Relaxed structures: P21/c La2SiO5(010) on P-4m2 CdZnTe2(100) [zincblende (110)]

2 cells of La2SiO5(010) on 4 of CdZnTe2(100), with [100] along [010]; the film is strained by −3.6% and −4.9% in the plane and +6.3% along its normal. The learned potential PET-MAD placed the film on the substrate, for up to three pairs of terminations. DFT then relaxed up to 6 Å on each side of the interface, with the rest of the substrate held and the rest of the film rigid, and the same atoms of each slab alone.

The strained slab of P21/c La2SiO5(010) alone (40 La, 100 O and 20 Si atoms), relaxed in r2SCAN+rVV10:
160
Lattice="-8.861 0 0 -4.4305 -12.7613 0 0 0 33.6" pbc="T T F"
O -5.842 -11.098 6.902
O -8.058 -4.717 6.902
La -4.694 -9.209 7.676
La -6.91 -2.828 7.677
O -8.327 -11.775 7.791
O -11.44 -8.389 7.802
O -10.543 -5.394 7.791
O -4.795 -2.009 7.803
La -9.919 -10.091 8.009
La -3.274 -3.71 8.009
Si -6.788 -11.426 8.143
Si -9.003 -5.046 8.143
O -12.148 -10.952 8.24
O -5.502 -4.572 8.239
O -5.424 -7.189 8.677
O -7.64 -0.808 8.677
O -6.705 -10.038 9.07
O -8.92 -3.658 9.071
O -6.397 -12.594 9.257
O -8.612 -6.214 9.256
Si -11.912 -12.099 9.352
Si -5.267 -5.719 9.351
La -10.912 -7.08 9.7
La -4.266 -0.7 9.7
O -10.382 -11.741 9.826
O -3.736 -5.36 9.826
O -9.373 -8.954 9.885
O -2.727 -2.574 9.884
La -7.183 -7.97 10.244
La -9.398 -1.59 10.244
O -12.821 -12.07 10.68
O -6.176 -5.689 10.679
O -5.044 -8.936 10.939
O -7.259 -2.555 10.939
La -6.08 -11.182 11.437
La -8.295 -4.801 11.437
O -8.259 -12.092 11.722
O -10.475 -5.712 11.722
La -9.889 -10.347 11.846
O -11.459 -8.453 11.786
La -3.243 -3.966 11.846
O -4.813 -2.072 11.787
Si -4.108 -8.83 12.235
Si -6.324 -2.45 12.235
O -7.535 -9.45 12.266
O -9.75 -3.07 12.266
O -7.787 -6.921 12.582
O -1.142 -0.54 12.582
O -4.193 -10.239 13.06
O -6.408 -3.858 13.06
Si -7.885 -8.333 13.402
O -4.504 -7.724 13.373
Si -1.239 -1.953 13.402
O -6.719 -1.344 13.373
O -9.399 -8.728 13.826
La -11.011 -6.84 13.797
O -2.753 -2.348 13.826
La -4.365 -0.46 13.797
O -10.399 -11.444 13.894
O -3.753 -5.063 13.894
La -12.581 -12.343 14.154
La -5.935 -5.963 14.154
O -6.981 -8.215 14.719
O -9.196 -1.835 14.719
O -5.876 -11.407 14.901
O -8.092 -5.027 14.901
La -4.827 -9.154 15.464
La -7.042 -2.773 15.464
O -11.507 -8.252 15.727
O -4.861 -1.872 15.727
O -8.293 -11.918 15.798
La -9.905 -10.032 15.826
O -10.508 -5.537 15.798
La -3.259 -3.651 15.826
Si -6.777 -11.524 16.22
O -12.257 -10.915 16.247
Si -8.993 -5.144 16.22
O -5.611 -4.534 16.247
O -5.3 -7.05 16.56
O -7.515 -0.67 16.56
O -6.712 -10.12 17.045
O -8.927 -3.739 17.045
O -6.399 -12.634 17.358
Si -11.88 -12.027 17.385
O -8.614 -6.253 17.358
Si -5.235 -5.646 17.385
O -10.366 -11.632 17.81
La -10.966 -7.136 17.782
O -3.72 -5.252 17.81
La -4.321 -0.755 17.782
O -9.366 -8.914 17.878
O -2.72 -2.533 17.878
La -7.183 -8.018 18.142
La -9.398 -1.637 18.142
O -12.783 -12.144 18.704
O -6.137 -5.764 18.704
O -5.026 -8.952 18.887
O -7.241 -2.572 18.887
La -6.074 -11.207 19.451
La -8.289 -4.826 19.451
O -8.256 -12.104 19.714
O -10.471 -5.724 19.714
La -9.858 -10.326 19.812
O -11.471 -8.442 19.784
La -3.212 -3.945 19.812
O -4.825 -2.062 19.784
O -7.506 -9.443 20.235
Si -4.125 -8.835 20.206
O -9.722 -3.062 20.235
Si -6.34 -2.454 20.206
O -7.819 -6.927 20.55
O -1.173 -0.547 20.55
O -4.225 -10.244 21.02
O -6.441 -3.864 21.02
O -4.476 -7.716 21.336
O -6.691 -1.335 21.336
Si -7.903 -8.337 21.37
Si -1.258 -1.956 21.37
O -9.414 -8.715 21.805
La -10.98 -6.805 21.767
O -2.768 -2.334 21.805
La -4.334 -0.425 21.767
O -10.404 -11.447 21.886
O -3.758 -5.067 21.886
La -12.57 -12.359 22.167
La -5.925 -5.978 22.167
O -6.97 -8.244 22.664
O -9.186 -1.863 22.664
O -5.831 -11.488 22.933
O -8.046 -5.107 22.933
La -4.817 -9.194 23.367
La -7.032 -2.813 23.367
O -11.498 -8.2 23.735
O -4.853 -1.819 23.735
O -8.272 -11.81 23.793
O -10.487 -5.429 23.793
La -9.952 -10.083 23.915
La -3.306 -3.702 23.915
Si -6.74 -11.451 24.257
O -12.264 -10.95 24.346
Si -8.955 -5.071 24.257
O -5.618 -4.57 24.346
O -5.321 -7.125 24.516
O -7.536 -0.744 24.516
O -6.587 -9.98 24.923
O -8.802 -3.599 24.923
O -6.51 -12.593 25.375
O -8.726 -6.213 25.375
Si -11.874 -12.121 25.452
Si -5.228 -5.741 25.452
La -10.954 -7.09 25.63
La -4.309 -0.71 25.63
O -10.332 -11.777 25.784
O -9.447 -8.784 25.818
O -3.686 -5.396 25.784
O -2.801 -2.403 25.818
La -7.313 -7.955 25.895
La -0.667 -1.575 25.895
O -12.802 -12.462 26.698
O -6.156 -6.081 26.698

The interface (20 Cd, 40 La, 100 O, 20 Si, 40 Te and 20 Zn atoms), relaxed in r2SCAN+rVV10:
240
Lattice="-8.861 0 0 -4.4305 -12.7613 0 0 0 56" pbc="T T F"
Te -11.08 -8.296 7.328
Te -6.65 -8.296 7.328
Te -6.65 -1.916 7.328
Te -2.219 -1.916 7.328
Cd -8.865 -6.842 8.047
Cd -4.434 -6.842 8.047
Cd -8.865 -0.461 8.047
Cd -4.434 -0.461 8.047
Zn -11.079 -9.532 9.634
Zn -6.648 -9.532 9.634
Zn -6.648 -3.151 9.634
Zn -2.218 -3.151 9.634
Te -8.864 -11.014 9.694
Te -4.434 -11.014 9.694
Te -8.864 -4.633 9.694
Te -4.434 -4.633 9.694
Te -11.076 -8.108 11.898
Te -6.646 -8.108 11.898
Cd -8.861 -6.381 11.898
Cd -4.431 -6.381 11.898
Te -6.646 -1.727 11.898
Te -2.215 -1.727 11.898
Cd -4.431 0 11.898
Cd 0 0 11.898
Te -8.861 -11.034 14.113
Te -4.431 -11.034 14.113
Zn -11.076 -9.571 14.113
Zn -6.646 -9.571 14.113
Te -8.861 -4.653 14.113
Te -4.431 -4.653 14.113
Zn -6.646 -3.19 14.113
Zn -2.215 -3.19 14.113
Te -11.076 -8.108 16.328
Te -6.646 -8.108 16.328
Cd -8.861 -6.381 16.328
Cd -4.431 -6.381 16.328
Te -6.646 -1.727 16.328
Te -2.215 -1.727 16.328
Cd -4.431 0 16.328
Cd 0 0 16.328
Te -8.861 -11.034 18.543
Te -4.431 -11.034 18.543
Zn -11.076 -9.571 18.543
Zn -6.646 -9.571 18.543
Te -8.861 -4.653 18.543
Te -4.431 -4.653 18.543
Zn -6.646 -3.19 18.543
Zn -2.215 -3.19 18.543
Te -11.076 -8.108 20.759
Te -6.646 -8.108 20.759
Cd -8.861 -6.381 20.759
Cd -4.431 -6.381 20.759
Te -6.646 -1.727 20.759
Te -2.215 -1.727 20.759
Cd -4.431 0 20.759
Cd 0 0 20.759
Te -8.862 -11.024 22.942
Zn -11.091 -9.611 22.927
Zn -6.638 -9.583 22.949
Te -8.846 -4.607 22.922
Te -4.435 -11.077 22.996
Te -4.425 -4.643 22.975
Zn -2.215 -3.162 23.019
Zn -6.628 -3.148 23.027
Te -11.018 -8.075 25.079
Te -6.689 -8.051 25.149
Cd -4.393 -6.412 25.134
Cd -4.498 -0.001 25.117
Cd -8.903 -6.236 25.191
Te -2.275 -1.688 25.249
Cd -8.781 -0.125 25.182
Te -6.569 -1.839 25.34
Zn -6.621 -10.04 26.814
Te -8.988 -4.325 27.218
Te -4.295 -11.089 27.345
Zn -10.96 -9.462 27.285
Te -8.89 -11.14 27.413
Te -4.358 -5.036 27.554
Zn -2.554 -3.09 27.551
Zn -6.505 -3.507 27.659
O -10.593 -8.394 28.86
O -3.531 -2.095 28.938
O -6.199 -2.467 29.341
La -6.977 -12.688 29.651
La -9.264 -6.345 29.658
O -0.92 -1.804 29.653
O -4.161 -8.893 29.858
O -7.739 -8.137 29.924
La -7.71 -0.586 29.924
La -5.581 -7.037 29.956
O -7.229 -5.465 30.025
Si -4.729 -2.172 30.016
Si -11.492 -8.532 30.194
O -5.041 -12.045 30.392
O -7.628 -10.662 30.742
O -9.934 -4.289 30.664
O -4.738 -0.697 30.763
O -2.462 -7.083 30.977
Si -9.796 -2.704 31.006
Si -7.589 -9.112 31.211
O -4.565 -3.242 31.243
O -11.074 -9.639 31.324
O -8.344 -2.299 31.7
La -4.495 -10.461 31.845
La -6.753 -4.141 31.787
O -11.633 -12.338 31.934
O -6.149 -8.662 31.86
O -5.055 -5.924 31.914
La -2.91 -4.933 32.142
O -2.083 -2.428 32.124
La -9.52 -11.344 32.181
O -8.666 -8.962 32.408
O -7.463 -12.341 32.966
O -9.665 -5.91 32.951
La -10.668 -8.177 33.441
La -4.039 -1.81 33.396
O -6.219 -2.711 33.73
O -4.983 -11.841 33.817
O -3.98 -9.07 33.788
La -5.596 -7.316 33.835
O -7.199 -5.456 33.8
La -7.82 -0.945 33.798
Si -6.502 -12.215 34.237
O -3.257 -6.424 34.243
Si -8.716 -5.829 34.235
O -5.467 -0.076 34.267
O -10.113 -10.301 34.558
O -3.456 -3.906 34.55
O -8.776 -7.234 35.055
O -2.131 -0.853 35.055
Si -10.253 -11.709 35.397
O -6.872 -11.1 35.368
Si -3.608 -5.329 35.397
O -9.088 -4.72 35.368
O -11.767 -12.104 35.821
La -4.518 -10.216 35.792
O -5.121 -5.723 35.821
La -6.733 -3.836 35.792
O -6.122 -8.439 35.889
O -8.337 -2.058 35.889
La -8.304 -9.338 36.149
La -1.658 -2.958 36.149
O -9.35 -11.591 36.714
O -2.704 -5.21 36.714
O -10.46 -8.402 36.896
O -3.814 -2.022 36.896
La -7.195 -12.53 37.459
La -9.41 -6.149 37.459
O -5.014 -11.628 37.722
O -7.229 -5.248 37.722
O -4.015 -8.913 37.793
La -5.627 -7.027 37.822
O -6.231 -2.532 37.793
La -7.843 -0.647 37.822
Si -11.361 -8.519 38.215
O -7.98 -7.91 38.242
Si -4.715 -2.139 38.215
O -1.334 -1.529 38.242
O -7.669 -10.426 38.555
O -9.884 -4.045 38.555
O -11.296 -7.115 39.04
O -4.65 -0.734 39.04
O -10.983 -9.629 39.353
Si -7.603 -9.022 39.381
O -4.337 -3.248 39.353
Si -0.957 -2.641 39.381
La -4.474 -10.512 39.777
O -6.089 -8.627 39.805
La -6.689 -4.131 39.777
O -8.304 -2.247 39.805
O -11.734 -12.29 39.874
O -5.088 -5.909 39.874
La -9.552 -11.393 40.138
La -2.906 -5.013 40.138
O -8.506 -9.139 40.699
O -1.86 -2.759 40.699
O -7.394 -12.328 40.882
O -9.61 -5.947 40.882
La -10.658 -8.202 41.447
La -4.012 -1.821 41.447
O -3.979 -9.099 41.709
O -6.194 -2.719 41.709
O -4.979 -11.818 41.779
La -5.581 -7.321 41.807
O -7.194 -5.437 41.779
La -7.796 -0.94 41.807
Si -6.493 -12.21 42.201
O -3.229 -6.438 42.23
Si -8.709 -5.83 42.201
O -5.444 -0.058 42.23
O -10.187 -10.303 42.546
O -3.542 -3.922 42.546
O -8.809 -7.239 43.015
O -2.163 -0.859 43.015
O -6.845 -11.091 43.332
O -9.06 -4.711 43.332
Si -10.272 -11.713 43.365
Si -3.626 -5.332 43.365
O -11.783 -12.09 43.8
La -4.488 -10.181 43.762
O -5.137 -5.71 43.8
La -6.703 -3.8 43.762
O -6.127 -8.442 43.882
O -8.342 -2.062 43.882
La -8.293 -9.354 44.162
La -1.647 -2.973 44.162
O -9.339 -11.62 44.659
O -2.693 -5.239 44.659
O -10.414 -8.483 44.928
O -3.769 -2.102 44.928
La -7.186 -12.57 45.363
La -9.401 -6.189 45.363
O -5.006 -11.576 45.73
O -7.221 -5.195 45.73
O -3.995 -8.805 45.788
O -6.21 -2.424 45.788
La -5.675 -7.078 45.91
La -7.89 -0.697 45.91
Si -11.324 -8.446 46.252
O -7.987 -7.945 46.341
Si -4.678 -2.066 46.252
O -1.341 -1.565 46.341
O -7.689 -10.5 46.511
O -9.904 -4.12 46.511
O -11.171 -6.975 46.918
O -4.525 -0.595 46.918
O -11.094 -9.588 47.37
Si -7.596 -9.116 47.447
O -4.448 -3.208 47.37
Si -0.951 -2.736 47.447
La -4.462 -10.466 47.625
La -6.677 -4.085 47.625
O -11.816 -12.159 47.813
O -6.054 -8.771 47.78
O -5.17 -5.779 47.813
O -8.27 -2.391 47.78
La -9.682 -11.331 47.891
La -3.036 -4.95 47.891
O -8.525 -9.457 48.693
O -1.879 -3.076 48.693
